Relaxed structures from a DFT study of an adlayer of atomic N on Al-terminated Al3Ti(110)

They can include metastable forms and reference structures, such as a clean host or a free molecule. Learned potentials proposed many of the starting structures, and made any amorphous part.

A slab (Al66N18Ti18), relaxed in rev-vdW-DF2 with the first 48 atoms held:
102
Lattice="10.842 0 0 -2.7105 12.9145 0 0 0 22.5" pbc="T T F"
Al 1.355 2.152 6
Al 4.066 2.152 6
Al 6.776 2.152 6
Al 9.487 2.152 6
Al -1.355 6.457 6
Al 1.355 6.457 6
Al 4.066 6.457 6
Al 6.776 6.457 6
Al -1.355 10.762 6
Al 1.355 10.762 6
Al 4.066 10.762 6
Al 6.776 10.762 6
Al 0 0 7.355
Ti 2.711 0 7.355
Al 5.421 0 7.355
Ti 8.132 0 7.355
Ti 0 4.305 7.355
Al 2.71 4.305 7.355
Ti 5.421 4.305 7.355
Al 8.132 4.305 7.355
Al 0 8.61 7.355
Ti 2.711 8.61 7.355
Al 5.421 8.61 7.355
Ti 8.131 8.61 7.355
Al 1.355 2.152 8.71
Al 4.066 2.152 8.71
Al 6.776 2.152 8.71
Al 9.487 2.152 8.71
Al -1.355 6.457 8.71
Al 1.355 6.457 8.71
Al 4.066 6.457 8.71
Al 6.776 6.457 8.71
Al -1.355 10.762 8.71
Al 1.355 10.762 8.71
Al 4.066 10.762 8.71
Al 6.776 10.762 8.71
Ti 0 0 10.066
Al 2.711 0 10.066
Ti 5.421 0 10.066
Al 8.132 0 10.066
Al 0 4.305 10.066
Ti 2.71 4.305 10.066
Al 5.421 4.305 10.066
Ti 8.132 4.305 10.066
Ti 0 8.61 10.066
Al 2.711 8.61 10.066
Ti 5.421 8.61 10.066
Al 8.131 8.61 10.066
Al 1.3 2.219 11.346
Al -1.385 10.681 11.258
Al 4.003 2.109 11.385
Al 9.416 2.109 11.404
Al 1.226 6.369 11.396
Al 3.914 6.44 11.372
Al 6.618 6.502 11.361
Al 9.354 6.562 11.41
Al 3.957 10.711 11.417
Al 6.626 10.731 11.368
Al 1.281 10.806 11.405
Al 6.718 2.204 11.454
Al 7.915 4.54 12.696
Ti 5.35 4.287 12.808
Al -0.137 8.511 12.754
Ti 2.598 8.542 12.799
Al 5.172 8.499 12.817
Ti -0.082 12.885 12.842
Ti 8.167 0.04 12.87
Ti -0.179 4.293 12.858
Al 2.469 4.253 12.906
Al 2.564 12.882 12.892
Ti 8.038 8.808 13.09
N 3.95 1.379 13.211
N 1.121 5.678 13.234
N 6.529 5.768 13.162
N 3.831 7.098 13.201
N 3.871 9.925 13.2
N 1.17 11.481 13.243
N 1.177 2.894 13.271
N 6.743 2.976 13.318
N 9.27 7.329 13.273
N 6.42 11.396 13.264
Al 8.262 11.571 13.31
N 9.36 1.556 13.406
Al 0.303 1.404 13.781
N 9.172 4.431 14.136
N 1.162 8.591 14.134
N 3.875 4.238 14.179
N 6.436 8.462 14.165
N 3.951 12.815 14.194
N -1.511 12.797 14.275
Al 8.376 2.754 14.509
N 8.435 10.184 14.609
Al 4.222 2.465 14.697
Al 6.502 6.704 14.849
Al 3.959 10.967 14.848
Al 3.829 6.072 14.852
Al 9.259 6.221 14.877
Al 1.155 6.77 14.852
Al 6.514 10.2 14.929
Al 1.413 10.385 14.857
Al 6.466 1.421 15.331
Al -1.049 11.201 15.388

A slab (Al66N18Ti18), relaxed in rev-vdW-DF2 with the first 48 atoms held:
102
Lattice="10.842 0 0 -2.7105 12.9145 0 0 0 22.5" pbc="T T F"
Al 1.355 2.152 6
Al 4.066 2.152 6
Al 6.776 2.152 6
Al 9.487 2.152 6
Al -1.355 6.457 6
Al 1.355 6.457 6
Al 4.066 6.457 6
Al 6.776 6.457 6
Al -1.355 10.762 6
Al 1.355 10.762 6
Al 4.066 10.762 6
Al 6.776 10.762 6
Al 0 0 7.355
Ti 2.711 0 7.355
Al 5.421 0 7.355
Ti 8.132 0 7.355
Ti 0 4.305 7.355
Al 2.71 4.305 7.355
Ti 5.421 4.305 7.355
Al 8.132 4.305 7.355
Al 0 8.61 7.355
Ti 2.711 8.61 7.355
Al 5.421 8.61 7.355
Ti 8.131 8.61 7.355
Al 1.355 2.152 8.71
Al 4.066 2.152 8.71
Al 6.776 2.152 8.71
Al 9.487 2.152 8.71
Al -1.355 6.457 8.71
Al 1.355 6.457 8.71
Al 4.066 6.457 8.71
Al 6.776 6.457 8.71
Al -1.355 10.762 8.71
Al 1.355 10.762 8.71
Al 4.066 10.762 8.71
Al 6.776 10.762 8.71
Ti 0 0 10.066
Al 2.711 0 10.066
Ti 5.421 0 10.066
Al 8.132 0 10.066
Al 0 4.305 10.066
Ti 2.71 4.305 10.066
Al 5.421 4.305 10.066
Ti 8.132 4.305 10.066
Ti 0 8.61 10.066
Al 2.711 8.61 10.066
Ti 5.421 8.61 10.066
Al 8.131 8.61 10.066
Al 3.952 2.107 11.428
Al 9.408 2.11 11.4
Al 6.673 2.18 11.401
Al 1.262 6.418 11.44
Al 6.662 6.413 11.392
Al 3.942 6.497 11.445
Al 9.368 6.51 11.372
Al -1.458 10.739 11.381
Al 1.285 10.748 11.417
Al 3.965 10.675 11.398
Al 6.676 10.819 11.379
Al 1.298 2.281 11.54
Ti -0.099 4.31 12.753
Ti 5.301 4.3 12.825
Al 7.91 4.291 12.843
Ti 2.556 8.539 12.816
Al 5.22 8.583 12.782
Ti 8.012 8.669 12.794
Ti -0.102 12.869 12.819
Ti 5.306 12.877 12.83
Al 10.642 0.016 12.889
Al -0.224 8.635 12.898
Al 2.515 12.878 12.917
N 3.893 1.359 13.235
N 9.309 1.391 13.223
N 6.606 2.874 13.222
N 6.624 5.714 13.207
N 9.256 7.246 13.167
N -1.509 10.054 13.212
N 1.186 11.491 13.236
N 6.633 11.495 13.206
N 0.976 5.784 13.264
N 3.906 7.27 13.325
N 1.137 2.991 13.487
N 9.293 4.312 14.113
N 6.579 8.628 14.116
N 3.982 4.246 14.163
Al 2.116 4.528 14.243
N 1.143 8.631 14.213
N -1.518 12.895 14.185
N 3.916 12.896 14.21
Al 9.34 6.135 14.73
Al 6.631 1.824 14.847
Al 4.015 2.424 14.83
Al 9.375 2.511 14.79
Al 6.506 6.815 14.781
Al 1.324 10.433 14.836
Al 6.517 10.428 14.822
Al 1.288 1.742 14.934
Al 1.043 6.878 14.918
Al -1.594 11.07 14.851
Al 4.01 6.115 14.968
Al 3.922 11.114 14.981
N 2.326 5.82 15.606

A slab (Al66N18Ti18), relaxed in rev-vdW-DF2 with the first 48 atoms held:
102
Lattice="10.842 0 0 -2.7105 12.9145 0 0 0 22.5" pbc="T T F"
Al 1.355 2.152 6
Al 4.066 2.152 6
Al 6.776 2.152 6
Al 9.487 2.152 6
Al -1.355 6.457 6
Al 1.355 6.457 6
Al 4.066 6.457 6
Al 6.776 6.457 6
Al -1.355 10.762 6
Al 1.355 10.762 6
Al 4.066 10.762 6
Al 6.776 10.762 6
Al 0 0 7.355
Ti 2.711 0 7.355
Al 5.421 0 7.355
Ti 8.132 0 7.355
Ti 0 4.305 7.355
Al 2.71 4.305 7.355
Ti 5.421 4.305 7.355
Al 8.132 4.305 7.355
Al 0 8.61 7.355
Ti 2.711 8.61 7.355
Al 5.421 8.61 7.355
Ti 8.131 8.61 7.355
Al 1.355 2.152 8.71
Al 4.066 2.152 8.71
Al 6.776 2.152 8.71
Al 9.487 2.152 8.71
Al -1.355 6.457 8.71
Al 1.355 6.457 8.71
Al 4.066 6.457 8.71
Al 6.776 6.457 8.71
Al -1.355 10.762 8.71
Al 1.355 10.762 8.71
Al 4.066 10.762 8.71
Al 6.776 10.762 8.71
Ti 0 0 10.066
Al 2.711 0 10.066
Ti 5.421 0 10.066
Al 8.132 0 10.066
Al 0 4.305 10.066
Ti 2.71 4.305 10.066
Al 5.421 4.305 10.066
Ti 8.132 4.305 10.066
Ti 0 8.61 10.066
Al 2.711 8.61 10.066
Ti 5.421 8.61 10.066
Al 8.131 8.61 10.066
Al 3.946 2.107 11.429
Al 9.393 2.131 11.394
Al 6.666 2.183 11.405
Al 1.251 6.41 11.414
Al 6.662 6.418 11.386
Al 3.941 6.472 11.419
Al 9.363 6.518 11.375
Al -1.452 10.738 11.377
Al 1.288 10.745 11.434
Al 3.962 10.671 11.413
Al 6.679 10.825 11.388
Al 1.294 2.297 11.538
Al 10.637 0.079 12.825
Ti -0.106 4.333 12.751
Ti 5.292 4.319 12.823
Al 7.904 4.304 12.842
Ti 2.534 8.451 12.767
Al 5.204 8.553 12.77
Ti 7.995 8.673 12.796
Ti -0.106 12.856 12.834
Ti 5.313 12.87 12.844
Al -0.231 8.661 12.926
Al 2.516 12.888 12.924
N 3.88 1.358 13.235
N 9.283 1.413 13.219
N 6.594 2.893 13.217
N 6.622 5.727 13.204
N 0.986 5.804 13.25
N 9.253 7.263 13.167
N -1.506 10.067 13.222
N 6.68 11.509 13.223
N 3.909 7.231 13.307
N 1.187 11.5 13.275
N 1.127 3.006 13.48
N 9.289 4.333 14.113
N 6.553 8.627 14.112
N 1.152 0.007 14.168
N 6.627 0.02 14.224
N 3.974 4.244 14.162
Al 2.113 4.54 14.231
N 1.153 8.629 14.228
Al 9.31 6.157 14.742
Al 1.595 10.38 14.725
Al -1.916 11.134 14.739
Al 6.628 1.86 14.844
Al 4.001 2.427 14.825
Al 9.369 2.534 14.788
Al 6.509 6.811 14.793
Al 6.425 10.409 14.827
Al 1.258 1.762 14.933
Al 1.024 6.872 14.931
Al 4.007 6.108 14.974
Al 3.986 11.211 15.079
N 2.318 5.817 15.607

A slab (Al66N19Ti18), relaxed in rev-vdW-DF2 with the first 48 atoms held:
103
Lattice="10.842 0 0 -2.7105 12.9145 0 0 0 22.5" pbc="T T F"
Al 1.355 2.152 6
Al 4.066 2.152 6
Al 6.776 2.152 6
Al 9.487 2.152 6
Al -1.355 6.457 6
Al 1.355 6.457 6
Al 4.066 6.457 6
Al 6.776 6.457 6
Al -1.355 10.762 6
Al 1.355 10.762 6
Al 4.066 10.762 6
Al 6.776 10.762 6
Al 0 0 7.355
Ti 2.711 0 7.355
Al 5.421 0 7.355
Ti 8.132 0 7.355
Ti 0 4.305 7.355
Al 2.71 4.305 7.355
Ti 5.421 4.305 7.355
Al 8.132 4.305 7.355
Al 0 8.61 7.355
Ti 2.711 8.61 7.355
Al 5.421 8.61 7.355
Ti 8.131 8.61 7.355
Al 1.355 2.152 8.71
Al 4.066 2.152 8.71
Al 6.776 2.152 8.71
Al 9.487 2.152 8.71
Al -1.355 6.457 8.71
Al 1.355 6.457 8.71
Al 4.066 6.457 8.71
Al 6.776 6.457 8.71
Al -1.355 10.762 8.71
Al 1.355 10.762 8.71
Al 4.066 10.762 8.71
Al 6.776 10.762 8.71
Ti 0 0 10.066
Al 2.711 0 10.066
Ti 5.421 0 10.066
Al 8.132 0 10.066
Al 0 4.305 10.066
Ti 2.71 4.305 10.066
Al 5.421 4.305 10.066
Ti 8.132 4.305 10.066
Ti 0 8.61 10.066
Al 2.711 8.61 10.066
Ti 5.421 8.61 10.066
Al 8.131 8.61 10.066
Al 9.413 2.085 11.423
Al 3.971 2.153 11.402
Al 6.69 2.174 11.411
Al 1.262 6.418 11.442
Al 6.678 6.404 11.38
Al 3.94 6.456 11.419
Al 9.376 6.514 11.377
Al -1.452 10.749 11.394
Al 3.95 10.659 11.418
Al 6.675 10.818 11.388
Al 1.295 2.296 11.511
Al 1.272 10.761 11.466
Ti 2.637 0.087 12.744
Ti -0.076 4.316 12.748
Al 5.245 8.485 12.717
Ti 5.319 4.312 12.822
Al 7.934 4.307 12.843
Ti 2.572 8.477 12.784
Ti 8.042 8.694 12.802
Al -0.188 8.625 12.925
Ti 5.296 12.854 12.883
Al 7.94 12.86 12.948
Al 2.505 12.874 12.966
N 9.322 1.349 13.245
N 3.945 1.422 13.217
N 6.638 2.906 13.213
N 6.649 5.725 13.203
N 9.272 7.254 13.175
N -1.479 10.04 13.249
N 6.648 11.449 13.245
N 0.98 5.794 13.283
N 3.926 7.22 13.307
N 1.056 11.538 13.318
N 1.154 2.992 13.472
N 9.32 4.309 14.11
N 6.571 8.6 14.08
N 1.253 0.005 14.169
N 6.604 0.057 14.245
N 3.996 4.259 14.159
Al 2.128 4.533 14.246
N 1.22 8.634 14.222
Al 9.404 6.131 14.719
Al 6.264 10.338 14.722
Al -0.914 11.166 14.661
Al 6.652 1.893 14.843
Al 4.021 2.453 14.84
Al 9.426 2.507 14.791
Al 6.501 6.81 14.78
Al 1.3 1.762 14.945
Al 1.082 6.887 14.944
Al 1.512 10.419 14.886
Al 4.024 6.103 14.977
Al 3.818 11.44 15.446
N 2.346 5.808 15.623
N 5.279 10.739 16.09

A slab (Al66N19Ti18), relaxed in rev-vdW-DF2 with the first 48 atoms held:
103
Lattice="10.842 0 0 -2.7105 12.9145 0 0 0 22.5" pbc="T T F"
Al 1.355 2.152 6
Al 4.066 2.152 6
Al 6.776 2.152 6
Al 9.487 2.152 6
Al -1.355 6.457 6
Al 1.355 6.457 6
Al 4.066 6.457 6
Al 6.776 6.457 6
Al -1.355 10.762 6
Al 1.355 10.762 6
Al 4.066 10.762 6
Al 6.776 10.762 6
Al 0 0 7.355
Ti 2.711 0 7.355
Al 5.421 0 7.355
Ti 8.132 0 7.355
Ti 0 4.305 7.355
Al 2.71 4.305 7.355
Ti 5.421 4.305 7.355
Al 8.132 4.305 7.355
Al 0 8.61 7.355
Ti 2.711 8.61 7.355
Al 5.421 8.61 7.355
Ti 8.131 8.61 7.355
Al 1.355 2.152 8.71
Al 4.066 2.152 8.71
Al 6.776 2.152 8.71
Al 9.487 2.152 8.71
Al -1.355 6.457 8.71
Al 1.355 6.457 8.71
Al 4.066 6.457 8.71
Al 6.776 6.457 8.71
Al -1.355 10.762 8.71
Al 1.355 10.762 8.71
Al 4.066 10.762 8.71
Al 6.776 10.762 8.71
Ti 0 0 10.066
Al 2.711 0 10.066
Ti 5.421 0 10.066
Al 8.132 0 10.066
Al 0 4.305 10.066
Ti 2.71 4.305 10.066
Al 5.421 4.305 10.066
Ti 8.132 4.305 10.066
Ti 0 8.61 10.066
Al 2.711 8.61 10.066
Ti 5.421 8.61 10.066
Al 8.131 8.61 10.066
Al -1.375 10.698 11.241
Al 3.985 2.121 11.401
Al 9.419 2.123 11.418
Al 1.278 2.182 11.363
Al 6.683 2.209 11.435
Al 1.24 6.354 11.395
Al 3.941 6.465 11.375
Al 6.686 6.465 11.404
Al 9.366 6.534 11.438
Al 3.968 10.726 11.421
Al 6.642 10.731 11.381
Al 1.292 10.824 11.424
Ti 8.269 0.103 12.842
Ti -0.177 4.252 12.829
Ti 5.296 4.42 12.817
Al -0.059 8.497 12.751
Ti 2.668 8.537 12.785
Ti 2.65 0.017 12.86
Al 2.45 4.247 12.924
Al 7.89 4.307 12.917
Al 5.214 8.5 12.86
Al 2.586 12.909 12.89
Ti 8.108 8.816 13.086
N 3.955 1.387 13.222
N 1.189 2.851 13.195
N 1.103 5.665 13.225
N 6.669 5.75 13.211
N 3.868 7.093 13.237
N 3.909 9.947 13.207
N 9.467 1.541 13.326
N 6.501 2.943 13.265
N -1.484 7.343 13.263
N 6.46 11.408 13.258
N 1.188 11.502 13.252
Al 8.278 11.707 13.293
N 6.526 8.487 14.149
N 1.24 8.596 14.124
N 4.023 12.912 14.123
N 3.849 4.25 14.155
N 9.281 4.393 14.199
Al 0.362 1.572 14.282
N -1.444 12.838 14.284
N 8.546 10.216 14.491
Al 4.307 2.511 14.704
Al 9.301 6.215 14.839
Al 1.298 6.767 14.818
Al 1.49 10.397 14.841
Al 4.043 11.079 14.806
Al 6.735 1.781 14.887
Al 6.532 6.739 14.902
Al 6.607 10.225 14.903
Al 3.875 6.017 14.988
Al 9.121 2.672 15.094
Al -0.959 11.229 15.328
N 5.255 6.329 16.04

A slab (Al66N19Ti18), relaxed in rev-vdW-DF2 with the first 48 atoms held:
103
Lattice="10.842 0 0 -2.7105 12.9145 0 0 0 22.5" pbc="T T F"
Al 1.355 2.152 6
Al 4.066 2.152 6
Al 6.776 2.152 6
Al 9.487 2.152 6
Al -1.355 6.457 6
Al 1.355 6.457 6
Al 4.066 6.457 6
Al 6.776 6.457 6
Al -1.355 10.762 6
Al 1.355 10.762 6
Al 4.066 10.762 6
Al 6.776 10.762 6
Al 0 0 7.355
Ti 2.711 0 7.355
Al 5.421 0 7.355
Ti 8.132 0 7.355
Ti 0 4.305 7.355
Al 2.71 4.305 7.355
Ti 5.421 4.305 7.355
Al 8.132 4.305 7.355
Al 0 8.61 7.355
Ti 2.711 8.61 7.355
Al 5.421 8.61 7.355
Ti 8.131 8.61 7.355
Al 1.355 2.152 8.71
Al 4.066 2.152 8.71
Al 6.776 2.152 8.71
Al 9.487 2.152 8.71
Al -1.355 6.457 8.71
Al 1.355 6.457 8.71
Al 4.066 6.457 8.71
Al 6.776 6.457 8.71
Al -1.355 10.762 8.71
Al 1.355 10.762 8.71
Al 4.066 10.762 8.71
Al 6.776 10.762 8.71
Ti 0 0 10.066
Al 2.711 0 10.066
Ti 5.421 0 10.066
Al 8.132 0 10.066
Al 0 4.305 10.066
Ti 2.71 4.305 10.066
Al 5.421 4.305 10.066
Ti 8.132 4.305 10.066
Ti 0 8.61 10.066
Al 2.711 8.61 10.066
Ti 5.421 8.61 10.066
Al 8.131 8.61 10.066
Al -1.39 10.662 11.258
Al 4.004 2.109 11.403
Al 9.423 2.107 11.413
Al 1.307 2.235 11.369
Al 1.226 6.353 11.397
Al 3.892 6.449 11.415
Al 6.601 6.501 11.379
Al 9.352 6.545 11.401
Al 6.638 10.71 11.382
Al 1.267 10.823 11.371
Al 3.976 10.763 11.377
Al 6.712 2.194 11.453
Al 7.908 4.496 12.657
Ti 2.577 8.725 12.699
Al -0.133 8.433 12.792
Ti -0.074 12.839 12.847
Ti 8.178 0.014 12.872
Ti -0.149 4.33 12.889
Ti 5.35 4.285 12.861
Al 5.106 8.472 12.87
Al 2.579 12.839 12.897
Al 2.503 4.236 13.086
Ti 7.998 8.747 13.141
N 3.961 1.313 13.2
N 1.178 5.665 13.244
N 6.539 5.762 13.184
N 3.622 7.211 13.186
N 3.922 10 13.161
N 1.186 11.437 13.238
N 1.17 2.89 13.294
N 6.748 2.957 13.306
N 9.289 7.285 13.293
N 6.437 11.381 13.276
Al 8.271 11.536 13.316
N 9.365 1.531 13.4
Al 0.309 1.385 13.79
N 9.145 4.408 14.123
N 1.194 8.594 14.105
N 6.375 8.422 14.211
N 3.972 12.789 14.198
N 3.959 4.096 14.286
N -1.511 12.764 14.28
Al 8.36 2.724 14.491
Al 1.928 6.87 14.538
N 8.433 10.134 14.603
Al 4.315 2.322 14.708
Al 8.891 6.165 14.802
Al 6.351 6.652 14.924
Al 6.5 10.18 14.941
Al 1.409 10.353 14.879
Al 3.952 10.954 14.851
Al 6.535 1.323 15.419
Al -1.055 11.162 15.396
Al 4.074 5.596 15.543
N 2.517 6.212 16.053

A slab (Al66N21Ti18), relaxed in rev-vdW-DF2 with the first 48 atoms held:
105
Lattice="10.842 0 0 -2.7105 12.9145 0 0 0 22.5" pbc="T T F"
Al 1.355 2.152 6
Al 4.066 2.152 6
Al 6.776 2.152 6
Al 9.487 2.152 6
Al -1.355 6.457 6
Al 1.355 6.457 6
Al 4.066 6.457 6
Al 6.776 6.457 6
Al -1.355 10.762 6
Al 1.355 10.762 6
Al 4.066 10.762 6
Al 6.776 10.762 6
Al 0 0 7.355
Ti 2.711 0 7.355
Al 5.421 0 7.355
Ti 8.132 0 7.355
Ti 0 4.305 7.355
Al 2.71 4.305 7.355
Ti 5.421 4.305 7.355
Al 8.132 4.305 7.355
Al 0 8.61 7.355
Ti 2.711 8.61 7.355
Al 5.421 8.61 7.355
Ti 8.131 8.61 7.355
Al 1.355 2.152 8.71
Al 4.066 2.152 8.71
Al 6.776 2.152 8.71
Al 9.487 2.152 8.71
Al -1.355 6.457 8.71
Al 1.355 6.457 8.71
Al 4.066 6.457 8.71
Al 6.776 6.457 8.71
Al -1.355 10.762 8.71
Al 1.355 10.762 8.71
Al 4.066 10.762 8.71
Al 6.776 10.762 8.71
Ti 0 0 10.066
Al 2.711 0 10.066
Ti 5.421 0 10.066
Al 8.132 0 10.066
Al 0 4.305 10.066
Ti 2.71 4.305 10.066
Al 5.421 4.305 10.066
Ti 8.132 4.305 10.066
Ti 0 8.61 10.066
Al 2.711 8.61 10.066
Ti 5.421 8.61 10.066
Al 8.131 8.61 10.066
Al 9.401 2.146 11.333
Al 6.615 2.317 11.427
Al 6.674 6.327 11.409
Al 1.235 6.424 11.407
Al 9.363 6.451 11.38
Al 1.21 10.834 11.439
Al 3.898 10.774 11.353
Al 6.65 10.845 11.396
Al 3.966 1.997 11.532
Al 1.287 2.08 11.474
Al 4.003 6.496 11.467
Al -1.48 10.744 11.508
Ti 7.949 0.223 12.708
Al 2.578 4.438 12.741
Ti -0.053 4.145 12.821
Al 7.804 4.297 12.795
Al -0.199 8.523 12.843
Al 5.298 8.897 12.801
Ti 2.725 8.575 12.868
Ti 8.027 8.554 12.881
Al 2.389 12.831 12.882
Al 7.831 12.838 12.855
N 9.368 1.495 13.167
N 6.475 5.598 13.204
N 1.102 5.658 13.241
N 9.305 7.147 13.201
N 3.857 10.084 13.185
N 6.285 11.613 13.16
N 3.854 1.238 13.338
N 1.323 2.823 13.316
N 6.629 2.841 13.298
N 4.122 7.308 13.279
N -1.51 9.936 13.302
N 1.225 11.404 13.282
N 9.248 4.303 14.076
N 3.858 12.909 14.102
N 1.195 8.486 14.189
N 6.584 8.532 14.183
N 3.642 4.176 14.27
N -1.845 12.752 14.292
Al 2.989 2.452 14.398
Ti 5.578 4.291 14.396
Al 5.743 6.891 14.352
Ti 0.054 12.688 14.446
Al 4.633 11.235 14.508
Al -1.211 6.038 14.681
Al 1.05 10.235 14.687
Al 6.663 1.718 14.825
Al 9.191 2.532 14.813
Al 1.228 6.709 14.897
Al 0.7 1.624 15.006
Al -1.81 10.898 15.03
Al 3.507 5.671 15.48
Al 6.712 9.909 15.567
N 5.326 5.719 15.682
N -0.052 11.236 15.671
N 5.142 10.534 16.034

A slab (Al66N21Ti18), relaxed in rev-vdW-DF2 with the first 48 atoms held:
105
Lattice="10.842 0 0 -2.7105 12.9145 0 0 0 22.5" pbc="T T F"
Al 1.355 2.152 6
Al 4.066 2.152 6
Al 6.776 2.152 6
Al 9.487 2.152 6
Al -1.355 6.457 6
Al 1.355 6.457 6
Al 4.066 6.457 6
Al 6.776 6.457 6
Al -1.355 10.762 6
Al 1.355 10.762 6
Al 4.066 10.762 6
Al 6.776 10.762 6
Al 0 0 7.355
Ti 2.711 0 7.355
Al 5.421 0 7.355
Ti 8.132 0 7.355
Ti 0 4.305 7.355
Al 2.71 4.305 7.355
Ti 5.421 4.305 7.355
Al 8.132 4.305 7.355
Al 0 8.61 7.355
Ti 2.711 8.61 7.355
Al 5.421 8.61 7.355
Ti 8.131 8.61 7.355
Al 1.355 2.152 8.71
Al 4.066 2.152 8.71
Al 6.776 2.152 8.71
Al 9.487 2.152 8.71
Al -1.355 6.457 8.71
Al 1.355 6.457 8.71
Al 4.066 6.457 8.71
Al 6.776 6.457 8.71
Al -1.355 10.762 8.71
Al 1.355 10.762 8.71
Al 4.066 10.762 8.71
Al 6.776 10.762 8.71
Ti 0 0 10.066
Al 2.711 0 10.066
Ti 5.421 0 10.066
Al 8.132 0 10.066
Al 0 4.305 10.066
Ti 2.71 4.305 10.066
Al 5.421 4.305 10.066
Ti 8.132 4.305 10.066
Ti 0 8.61 10.066
Al 2.711 8.61 10.066
Ti 5.421 8.61 10.066
Al 8.131 8.61 10.066
Al 6.675 2.243 11.323
Al 9.422 2.183 11.34
Al 1.272 2.143 11.447
Al 3.987 2.07 11.448
Al 1.301 6.406 11.433
Al 6.676 6.388 11.423
Al 9.383 6.472 11.404
Al 1.186 10.719 11.352
Al 3.979 10.667 11.366
Al -1.499 10.769 11.398
Al 6.624 10.908 11.464
Al 4.029 6.606 11.576
Ti 7.977 0.301 12.749
Al -0.298 8.518 12.834
Ti 2.609 8.674 12.842
Ti 7.962 8.748 12.756
Ti -0.041 4.267 12.853
Ti 5.359 4.334 12.883
Al 2.566 12.462 12.86
Ti -0.043 12.86 12.882
Al 7.993 4.125 13.03
Al 2.554 4.161 12.981
Al 7.876 12.883 12.97
N 4.168 1.149 13.162
N 9.4 1.493 13.169
N 6.609 2.804 13.199
N 1.262 5.649 13.244
N 6.751 5.584 13.212
N 9.12 7.239 13.155
N -1.531 10.06 13.221
N 3.876 10.066 13.207
N 1.145 11.298 13.227
N 1.205 2.818 13.313
N 6.351 11.67 13.263
N 3.903 7.312 13.487
N 6.782 8.406 14.198
N 1.076 8.497 14.151
Al 4.953 8.73 14.2
N -1.535 12.843 14.222
N 3.877 12.885 14.153
N 9.426 4.154 14.261
N 3.94 4.351 14.266
Al 5.705 1.633 14.396
Al 4.757 11.259 14.447
Al 7.587 6.736 14.462
Al 9.717 2.379 14.804
Al 0.739 10.257 14.773
Al 3.473 6.085 14.855
Al 0.987 6.711 14.886
Al -1.675 11.043 14.929
Al 1.336 1.696 15.01
Al 3.906 2.909 15.587
Al 9.64 5.549 15.624
Al 6.966 9.781 15.567
N 5.161 9.966 15.627
N 8.101 6.257 16.082
N 2.43 2.278 16.245

A slab (Al66N21Ti18), relaxed in rev-vdW-DF2 with the first 48 atoms held:
105
Lattice="10.842 0 0 -2.7105 12.9145 0 0 0 22.5" pbc="T T F"
Al 1.355 2.152 6
Al 4.066 2.152 6
Al 6.776 2.152 6
Al 9.487 2.152 6
Al -1.355 6.457 6
Al 1.355 6.457 6
Al 4.066 6.457 6
Al 6.776 6.457 6
Al -1.355 10.762 6
Al 1.355 10.762 6
Al 4.066 10.762 6
Al 6.776 10.762 6
Al 0 0 7.355
Ti 2.711 0 7.355
Al 5.421 0 7.355
Ti 8.132 0 7.355
Ti 0 4.305 7.355
Al 2.71 4.305 7.355
Ti 5.421 4.305 7.355
Al 8.132 4.305 7.355
Al 0 8.61 7.355
Ti 2.711 8.61 7.355
Al 5.421 8.61 7.355
Ti 8.131 8.61 7.355
Al 1.355 2.152 8.71
Al 4.066 2.152 8.71
Al 6.776 2.152 8.71
Al 9.487 2.152 8.71
Al -1.355 6.457 8.71
Al 1.355 6.457 8.71
Al 4.066 6.457 8.71
Al 6.776 6.457 8.71
Al -1.355 10.762 8.71
Al 1.355 10.762 8.71
Al 4.066 10.762 8.71
Al 6.776 10.762 8.71
Ti 0 0 10.066
Al 2.711 0 10.066
Ti 5.421 0 10.066
Al 8.132 0 10.066
Al 0 4.305 10.066
Ti 2.71 4.305 10.066
Al 5.421 4.305 10.066
Ti 8.132 4.305 10.066
Ti 0 8.61 10.066
Al 2.711 8.61 10.066
Ti 5.421 8.61 10.066
Al 8.131 8.61 10.066
Al 3.999 2.115 11.364
Al 1.282 2.177 11.367
Al 6.705 2.179 11.4
Al 1.214 6.466 11.407
Al 4.022 6.513 11.394
Al 9.378 6.48 11.415
Al -1.465 10.742 11.405
Al 3.93 10.745 11.405
Al 1.217 10.843 11.449
Al 6.67 10.779 11.366
Al 9.386 2.048 11.471
Al 6.746 6.297 11.544
Ti 2.522 0.13 12.847
Ti 0.016 4.152 12.775
Ti 5.326 4.277 12.819
Al 2.526 4.571 12.769
Ti 2.676 8.635 12.838
Al 5.236 8.639 12.792
Ti 8.062 8.602 12.839
Al 5.125 0.011 12.937
Al -0.147 8.618 12.918
Ti 5.288 12.815 12.891
Al 7.892 12.867 12.978
N 3.911 1.466 13.19
N 1.478 2.949 13.165
N 6.512 2.85 13.19
N -1.483 7.23 13.224
N 3.957 7.203 13.236
N -1.493 9.985 13.213
N 3.921 10.049 13.242
N 6.664 11.417 13.192
N 9.263 1.325 13.312
N 1.035 5.77 13.281
N 1.012 11.57 13.289
N 6.671 5.613 13.478
N 9.53 4.281 14.135
N 3.839 4.366 14.102
N 6.591 8.598 14.139
N 6.498 0.017 14.207
Al 7.668 4.119 14.168
N 1.269 8.672 14.186
N -1.579 12.819 14.239
Al 3.088 2.641 14.463
Al -0.828 6.051 14.529
Al 6.691 1.761 14.71
Al 6.343 10.371 14.733
Al -1.058 11.072 14.701
Al 6.216 6.881 14.816
Al 3.806 6.103 14.927
Al 1.409 10.46 14.917
Al 9.486 2.44 15.028
Al 1.424 6.935 15.014
Al 3.834 11.216 15.155
Al 0.965 1.374 15.53
N 7.767 2.868 15.58
N 2.535 2.007 16.007
N 5.347 10.948 16.029
